Relaxed structures: Pnma PbCl2(001) on P63mc CdSe(0001)A

2 cells of PbCl2(001) on 4 of CdSe(0001)A, with [1-10] along [11-20]; the film is strained by −0.9% and −4.3% in the plane and +2.9% along its normal. The learned potential PET-MAD placed the film on the substrate, for up to three pairs of terminations. DFT then relaxed up to 6 Å on each side of the interface, with the rest of the substrate held and the rest of the film rigid, and the same atoms of each slab alone.

The interface (28 Cd, 32 Cl, 16 Pb and 28 Se atoms), relaxed in r2SCAN+rVV10:
104
Lattice="8.6569 0 0 -4.3285 7.4971 0 0 0 56" pbc="T T F"
Cd 6.493 3.735 7.174
Se 2.168 1.248 7.968
Se 6.497 1.343 8.203
Se -0.092 4.949 8.189
Se 4.42 4.94 8.208
Cd 2.167 6.235 8.869
Cd 0.19 2.4 9.171
Cd 4.155 2.378 9.173
Cd -2.165 6.456 9.172
Se 2.164 6.247 11.588
Se 0.008 2.495 11.791
Se 4.32 2.494 11.793
Se -2.165 6.257 11.793
Cd 2.164 1.25 12.598
Cd 6.493 1.25 12.598
Cd 0 4.998 12.598
Cd 4.329 4.998 12.598
Se 2.164 1.25 15.25
Se 6.493 1.25 15.25
Se 0 4.998 15.25
Se 4.329 4.998 15.25
Cd 0 2.499 16.122
Cd 4.329 2.499 16.122
Cd -2.164 6.248 16.122
Cd 2.164 6.248 16.122
Se 0 2.499 18.774
Se 4.329 2.499 18.774
Se -2.164 6.248 18.774
Se 2.164 6.248 18.774
Cd 2.164 1.25 19.646
Cd 6.493 1.25 19.646
Cd 0 4.998 19.646
Cd 4.329 4.998 19.646
Se 2.164 1.25 22.299
Se 6.493 1.25 22.299
Se 0 4.998 22.299
Se 4.329 4.998 22.299
Cd 0 2.499 23.171
Cd 4.329 2.499 23.171
Cd -2.164 6.248 23.171
Cd 2.164 6.248 23.171
Se 0.029 2.54 25.833
Se 4.324 2.487 25.83
Se -2.107 6.232 25.833
Se 2.122 6.215 25.761
Cd 6.546 1.205 26.596
Cd 4.319 5.054 26.6
Cd 2.136 1.221 26.748
Cd 0.038 5.011 26.881
Cd 4.549 2.604 29.149
Se 6.497 0.945 29.228
Se 4.068 5.119 29.233
Se 2.211 1.249 29.421
Se 0.173 5.076 29.501
Cd -0.17 2.511 29.778
Cd -2.228 6.048 29.782
Cl 5.65 3.232 31.964
Cl 3.528 7.004 32.048
Pb 5.169 0.391 32.34
Pb 2.949 4.231 32.347
Cl 0.291 2.648 32.487
Cl -1.866 6.385 32.486
Cl 3.243 1.837 33.993
Cl 1.057 5.579 34.028
Pb 0.683 0.368 34.275
Pb -1.528 4.09 34.267
Cl 6.49 1.225 34.817
Cl 4.33 4.962 34.821
Cl 1.089 3.094 36.443
Cl -1.075 6.842 36.444
Pb 3.893 2.207 36.998
Pb 1.729 5.955 36.998
Cl 6.501 3.72 37.213
Cl 4.337 7.468 37.213
Cl 5.73 0.774 38.67
Cl 3.566 4.522 38.67
Pb -0.316 2.285 38.879
Pb -2.481 6.033 38.879
Cl 2.47 1.401 39.435
Cl 0.306 5.149 39.435
Cl 5.713 3.273 41.098
Cl 3.549 7.022 41.098
Pb 5.094 0.409 41.659
Pb 2.93 4.158 41.659
Cl 0.314 2.649 41.867
Cl -1.85 6.398 41.867
Cl 3.256 1.846 43.325
Cl 1.092 5.594 43.325
Pb 0.642 0.335 43.537
Pb -1.522 4.084 43.537
Cl 6.517 1.23 44.074
Cl 4.353 4.979 44.074
Cl 1.062 3.083 45.778
Cl -1.102 6.831 45.778
Pb 3.882 2.21 46.522
Cl 6.429 3.677 46.498
Pb 1.718 5.958 46.522
Cl 4.265 7.425 46.498
Pb -0.292 2.294 48.052
Pb -2.456 6.042 48.052
Cl 5.685 0.752 48.186
Cl 3.521 4.5 48.186
Cl 2.302 1.294 48.803
Cl 0.138 5.043 48.803

The strained slab of Pnma PbCl2(001) alone (32 Cl and 16 Pb atoms), relaxed in r2SCAN+rVV10:
48
Lattice="8.6569 0 0 -4.3285 7.4971 0 0 0 30.24" pbc="T T F"
Cl 4.8 2.172 6.582
Cl -1.699 5.92 6.584
Cl -0.479 2.72 7.204
Cl 1.685 6.468 7.203
Pb 2.202 1.171 7.335
Pb 4.368 4.918 7.335
Pb 6.379 1.26 8.869
Cl 2.426 3.542 8.887
Pb -0.115 5.01 8.869
Cl -4.064 7.291 8.89
Cl 3.556 0.393 9.608
Cl 5.723 4.138 9.608
Cl 0.349 2.242 11.304
Cl 2.512 5.99 11.303
Pb 3.125 3.131 11.853
Pb -3.368 6.879 11.853
Cl 5.739 1.628 12.068
Cl -0.753 5.377 12.068
Cl 2.802 0.824 13.525
Cl 4.967 4.572 13.525
Pb -1.077 3.067 13.733
Pb 1.088 6.815 13.733
Cl 8.208 0.211 14.289
Cl 1.715 3.96 14.289
Cl 4.959 2.087 15.953
Cl -1.534 5.836 15.953
Pb 2.169 1.192 16.514
Pb 4.333 4.94 16.514
Cl -0.446 2.703 16.722
Cl 1.719 6.451 16.722
Cl 2.494 3.501 18.179
Cl -3.999 7.25 18.179
Pb 6.371 1.261 18.392
Pb -0.121 5.01 18.392
Cl 3.591 0.37 18.929
Cl 5.756 4.119 18.929
Cl 0.304 2.272 20.633
Cl 2.468 6.02 20.633
Cl 5.666 1.67 21.352
Pb 3.122 3.142 21.377
Cl -0.827 5.418 21.352
Pb -3.37 6.89 21.377
Pb -1.056 3.05 22.907
Pb 1.108 6.798 22.907
Cl 2.761 0.852 23.041
Cl 4.925 4.6 23.041
Cl 8.032 0.304 23.658
Cl 1.539 4.053 23.658

The interface (28 Cd, 32 Cl, 16 Pb and 28 Se atoms), relaxed in r2SCAN+rVV10:
104
Lattice="8.6569 0 0 -4.3285 7.4971 0 0 0 56" pbc="T T F"
Se 2.164 1.189 6.83
Se -0.056 5.033 6.833
Se 4.388 5.036 6.835
Cd 0.44 2.755 7.915
Cd 3.894 2.754 7.909
Cd 2.164 5.75 7.908
Cd -2.161 6.254 7.919
Se -0.002 2.505 10.507
Se 4.327 2.504 10.505
Se 2.164 6.253 10.503
Se -2.165 6.254 10.577
Cd 2.163 1.253 11.397
Cd 6.491 1.254 11.391
Cd -0.002 5.006 11.397
Cd 4.331 5.004 11.397
Se 2.164 1.25 14.046
Se 6.493 1.25 14.046
Se 0 4.998 14.046
Se 4.329 4.998 14.046
Cd 0 2.499 14.918
Cd 4.329 2.499 14.918
Cd -2.164 6.248 14.918
Cd 2.164 6.248 14.918
Se 0 2.499 17.571
Se 4.329 2.499 17.571
Se -2.164 6.248 17.571
Se 2.164 6.248 17.571
Cd 2.164 1.25 18.442
Cd 6.493 1.25 18.442
Cd 0 4.998 18.442
Cd 4.329 4.998 18.442
Se 2.164 1.25 21.095
Se 6.493 1.25 21.095
Se 0 4.998 21.095
Se 4.329 4.998 21.095
Cd 0 2.499 21.967
Cd 4.329 2.499 21.967
Cd -2.164 6.248 21.967
Cd 2.164 6.248 21.967
Se 0 2.499 24.619
Se 4.329 2.499 24.619
Se -2.164 6.248 24.619
Se 2.164 6.248 24.619
Cd 0.004 4.996 25.331
Cd 2.165 1.258 25.497
Cd 4.321 4.993 25.498
Cd 6.502 1.244 25.629
Se -0.17 5.079 27.903
Se 2.119 1.355 28.146
Se 4.201 4.96 28.148
Se 6.63 1.15 28.347
Cd -2.302 6.312 28.665
Cd 4.396 2.442 28.951
Cd 0.013 2.729 29.163
Cd 1.957 6.085 29.169
Se 1.479 4.114 30.914
Cl -2.133 6.194 31.275
Cl 4.61 2.295 31.491
Cl -0.801 2.346 32.517
Cl 1.883 6.968 32.507
Pb 2.038 1.453 32.706
Pb 4.066 4.944 32.717
Pb -0.1 5.029 33.121
Cl -3.836 7.179 34.339
Cl 2.141 3.721 34.389
Cl 3.719 0.596 34.821
Pb 6.531 1.195 34.808
Cl 5.636 3.927 34.844
Cl 0.339 2.178 36.809
Cl 2.571 6.044 36.809
Pb 3.136 3.134 37.356
Pb -3.357 6.882 37.356
Cl 5.75 1.631 37.57
Cl -0.742 5.38 37.57
Cl 2.813 0.827 39.027
Cl 4.978 4.575 39.027
Pb -1.066 3.069 39.236
Pb 1.099 6.818 39.236
Cl 8.219 0.214 39.792
Cl 1.726 3.963 39.792
Cl 4.969 2.09 41.455
Cl -1.523 5.839 41.455
Pb 2.18 1.195 42.016
Pb 4.344 4.943 42.016
Cl -0.435 2.706 42.224
Cl 1.73 6.454 42.224
Cl 2.505 3.504 43.682
Cl -3.988 7.253 43.682
Pb 6.382 1.264 43.894
Pb -0.11 5.013 43.894
Cl 3.602 0.373 44.431
Cl 5.767 4.121 44.431
Cl 0.315 2.275 46.135
Cl 2.479 6.023 46.135
Cl 5.677 1.672 46.855
Pb 3.133 3.145 46.88
Cl -0.816 5.421 46.855
Pb -3.36 6.893 46.88
Pb -1.045 3.053 48.409
Pb 1.119 6.801 48.409
Cl 2.772 0.854 48.543
Cl 4.936 4.603 48.543
Cl 8.043 0.307 49.16
Cl 1.55 4.055 49.16
